Relaxed surfaces of YTlS2 (R-3m)

Miller indices refer to the conventional cell with roughly a = 4.0 Å, c = 21.6 Å. A slab's termination, or an adsorbate's site, needn't be the most stable one. Unless it was free, the lattice is the bulk crystal's, which may come from another functional.

A (0001) slab (8 S, 4 Tl and 4 Y atoms), relaxed in r2SCAN+rVV10:
16
Lattice="3.9498 0 0 0 6.8413 0 0 0 30.0598" pbc="T T F"
Tl 0 0.106 7.893
S 1.975 5.741 9.727
S 0 2.254 9.791
Y 0 4.544 11.237
Y 1.975 1.156 11.299
S 1.975 3.456 12.766
S 0 6.809 12.793
Tl 1.975 5.697 14.991
Tl 0 2.285 15.069
S 1.975 1.173 17.267
S 0 4.526 17.294
Y 1.975 3.437 18.822
Y 0 6.826 18.761
S 0 2.24 20.333
S 1.975 5.727 20.269
Tl 1.975 1.035 22.167

A (0001) slab (12 S, 6 Tl and 6 Y atoms), relaxed in r2SCAN+rVV10 with the first 10 atoms held:
24
Lattice="3.9498 0 0 0 6.8413 0 0 0 37.4397" pbc="T T F"
Tl 0 2.28 15.03
Tl 1.975 5.701 15.03
S 1.975 1.14 17.234
S 0 4.561 17.234
Y 0 0 18.72
Y 1.975 3.421 18.72
S 0 2.28 20.206
S 1.975 5.701 20.206
Tl 1.975 1.14 22.41
Tl 0 4.561 22.41
Tl 0 0.094 7.898
S 1.975 5.723 9.73
S 0 2.245 9.789
Y 0 4.532 11.243
Y 1.975 1.143 11.296
S 1.975 3.439 12.773
S 0 6.799 12.789
S 0 0.042 24.65
S 1.975 3.403 24.666
Y 1.975 5.699 26.144
Y 0 2.309 26.197
S 1.975 1.118 27.709
S 0 4.596 27.651
Tl 0 6.747 29.542
